Relaxed point defects in SiC (P3m1)

Each is one defect in a periodic cell, named by the atoms that it adds and removes. Nearby atoms may have rearranged, and its site needn't be the most stable one. Unless it was free, the lattice is the bulk crystal's, which may come from another functional.

One interstitial Mg atom (C126MgSi126, charge +1, atomic moments summing to 0.2 μB), loosely relaxed in r2SCAN:
253
Lattice="9.2364 0 0 4.6182 7.9989 0 0 0 35.2431" pbc="T T T"
C 3.082 0.014 1.88
C 6.16 0.013 1.88
C 9.239 0.013 1.88
C 4.621 2.68 1.879
C 7.7 2.679 1.879
C 10.778 2.679 1.88
C 6.16 5.346 1.879
C 9.239 5.346 1.88
C 12.318 5.346 1.88
Si 3.084 1.793 2.504
Si 6.163 1.794 2.503
Si 9.241 1.793 2.504
Si 4.624 4.459 2.503
Si 7.701 4.459 2.502
Si 10.781 4.459 2.503
Si 6.163 7.126 2.504
Si 9.241 7.126 2.503
Si 12.321 7.126 2.503
C 3.088 1.796 4.403
C 6.167 1.797 4.4
C 9.245 1.796 4.403
C 4.629 4.462 4.4
C 7.705 4.462 4.399
C 10.785 4.462 4.401
C 6.167 7.129 4.403
C 9.245 7.129 4.401
C 12.324 7.129 4.401
Si 3.086 0.016 5.017
Si 6.164 0.018 5.012
Si 9.243 0.016 5.016
Si 4.625 2.683 5.016
Si 7.703 2.683 5.016
Si 10.782 2.682 5.017
Si 3.087 5.347 5.012
Si 6.165 5.348 5.016
Si 9.241 5.347 5.012
C 3.087 0.013 6.915
C 6.164 0.016 6.906
C 9.242 0.012 6.914
C 1.546 2.679 6.914
C 4.626 2.68 6.912
C 7.702 2.68 6.912
C 3.089 5.344 6.905
C 6.164 5.344 6.913
C 9.241 5.344 6.906
Si 1.543 0.897 7.523
Si 4.624 0.901 7.523
Si 7.7 0.9 7.524
Si 3.087 3.564 7.522
Si 6.162 3.564 7.531
Si 9.238 3.564 7.522
Si 4.624 6.229 7.524
Si 7.7 6.229 7.523
Si 10.782 6.231 7.498
C 1.541 0.889 9.426
C 4.622 0.891 9.429
C 7.697 0.892 9.43
C 3.082 3.559 9.428
C 6.16 3.557 9.434
C 9.237 3.558 9.427
C 4.62 6.221 9.429
C 7.7 6.221 9.428
C 10.779 6.223 9.382
Si 3.075 1.773 10.029
Si 6.159 1.779 10.042
Si 9.239 1.775 10.028
Si 4.622 4.441 10.042
Si 7.696 4.441 10.044
Si 10.774 4.457 9.996
Si 6.159 7.11 10.028
Si 9.25 7.098 9.996
Si 12.303 7.101 9.994
C 10.771 4.503 11.896
C 9.3 7.057 11.896
C 12.246 7.059 11.895
C 3.067 1.759 11.958
C 6.154 1.762 11.951
C 9.242 1.758 11.96
C 4.612 4.432 11.95
C 7.696 4.432 11.952
C 6.154 7.11 11.961
Si 10.772 2.81 12.456
Si 7.837 7.899 12.451
Si 13.706 7.898 12.45
Si 4.618 2.651 12.587
Si 7.683 2.651 12.585
Si 3.077 5.308 12.576
Si 6.151 5.304 12.584
Si 9.227 5.31 12.574
Si 10.769 7.986 12.576
Mg 1.534 0.858 13.567
C 4.625 2.639 14.487
C 7.671 2.639 14.486
C 10.765 2.658 14.483
C 3.069 5.296 14.474
C 6.148 5.273 14.485
C 9.228 5.295 14.472
C 4.591 7.949 14.477
C 7.712 7.944 14.478
C 10.768 7.962 14.474
Si 6.15 1.744 15.125
Si 4.609 4.412 15.125
Si 7.694 4.413 15.125
Si 10.77 4.432 15.126
Si 9.249 7.068 15.126
Si 12.293 7.069 15.126
Si 3.147 1.789 15.188
Si 9.154 1.793 15.19
Si 6.154 6.985 15.188
C 3.079 1.759 17.03
C 6.154 1.755 17.005
C 9.227 1.76 17.031
C 4.613 4.424 17.004
C 7.695 4.424 17.004
C 10.772 4.424 17.003
C 6.155 7.084 17.03
C 9.234 7.089 17.003
C 12.312 7.09 17.004
Si 6.156 3.537 17.645
Si 10.775 6.204 17.649
Si 1.538 0.871 17.655
Si 4.626 0.866 17.656
Si 7.686 0.867 17.658
Si 3.078 3.548 17.656
Si 9.234 3.549 17.657
Si 4.608 6.198 17.657
Si 7.705 6.197 17.657
C 1.541 0.878 19.525
C 4.621 0.876 19.527
C 7.696 0.876 19.528
C 3.08 3.546 19.526
C 6.159 3.544 19.521
C 9.238 3.547 19.527
C 4.618 6.21 19.527
C 7.7 6.21 19.527
C 10.777 6.21 19.523
Si 1.543 2.66 20.162
Si 4.622 2.659 20.16
Si 7.699 2.659 20.16
Si 3.081 5.326 20.164
Si 6.161 5.324 20.16
Si 9.241 5.326 20.165
Si 4.621 7.991 20.163
Si 7.701 7.991 20.163
Si 10.779 7.99 20.165
C 0.005 0 22.037
C 3.084 0 22.037
C 1.545 2.666 22.037
C 4.624 2.666 22.036
C 7.702 2.666 22.036
C 3.084 5.333 22.038
C 6.163 5.332 22.036
C 9.242 5.333 22.039
C 10.781 7.998 22.039
Si 3.086 1.78 22.676
Si 6.165 1.78 22.676
Si 9.244 1.781 22.676
Si 4.626 4.446 22.675
Si 7.704 4.446 22.676
Si 10.783 4.446 22.677
Si 6.165 7.113 22.675
Si 9.243 7.113 22.677
Si 12.323 7.113 22.677
C 3.086 1.786 24.56
C 6.165 1.786 24.56
C 9.244 1.786 24.56
C 4.626 4.452 24.56
C 7.705 4.452 24.56
C 10.784 4.452 24.561
C 6.166 7.118 24.56
C 9.245 7.119 24.561
C 12.324 7.119 24.561
Si 0.006 0.007 25.191
Si 3.084 0.006 25.19
Si 6.163 0.007 25.191
Si 1.544 2.673 25.19
Si 4.623 2.673 25.19
Si 7.702 2.673 25.19
Si 3.084 5.339 25.191
Si 6.163 5.339 25.19
Si 9.242 5.339 25.191
C 3.08 0.006 27.071
C 6.159 0.007 27.071
C 9.238 0.007 27.071
C 4.619 2.672 27.07
C 7.698 2.673 27.071
C 10.777 2.673 27.071
C 6.159 5.339 27.071
C 9.238 5.339 27.071
C 12.317 5.339 27.071
Si 1.538 0.893 27.7
Si 4.617 0.893 27.699
Si 7.696 0.893 27.699
Si 3.077 3.559 27.699
Si 6.156 3.56 27.699
Si 9.235 3.56 27.699
Si 4.617 6.226 27.699
Si 7.695 6.226 27.699
Si 10.775 6.226 27.699
C 1.536 0.893 29.582
C 4.615 0.893 29.581
C 7.694 0.893 29.581
C 3.075 3.559 29.581
C 6.154 3.559 29.581
C 9.233 3.559 29.581
C 4.615 6.226 29.581
C 7.694 6.226 29.581
C 10.773 6.226 29.581
Si 3.073 1.78 30.212
Si 6.152 1.78 30.212
Si 9.231 1.78 30.212
Si 4.612 4.446 30.212
Si 7.691 4.446 30.212
Si 10.77 4.446 30.212
Si 6.152 7.113 30.212
Si 9.231 7.112 30.212
Si 12.31 7.113 30.212
C 3.072 1.779 32.103
C 6.15 1.78 32.103
C 9.229 1.78 32.103
C 4.611 4.446 32.102
C 7.69 4.446 32.103
C 10.768 4.446 32.103
C 6.15 7.112 32.103
C 9.229 7.112 32.103
C 12.308 7.112 32.103
Si 1.535 0.893 32.725
Si 4.614 0.893 32.725
Si 7.692 0.893 32.725
Si 3.074 3.56 32.725
Si 6.153 3.56 32.724
Si 9.232 3.56 32.724
Si 4.614 6.226 32.725
Si 7.693 6.226 32.725
Si 10.771 6.226 32.725
C 1.536 0.896 34.612
C 4.615 0.896 34.612
C 7.694 0.896 34.612
C 3.076 3.563 34.612
C 6.154 3.563 34.612
C 9.233 3.563 34.612
C 4.615 6.229 34.612
C 7.694 6.229 34.612
C 10.773 6.229 34.612
Si 3.078 0.01 35.233
Si 6.157 0.01 35.233
Si 9.236 0.01 35.233
Si 4.618 2.677 35.233
Si 7.697 2.677 35.233
Si 10.776 2.677 35.233
Si 6.157 5.343 35.233
Si 9.236 5.343 35.233
Si 12.315 5.343 35.233
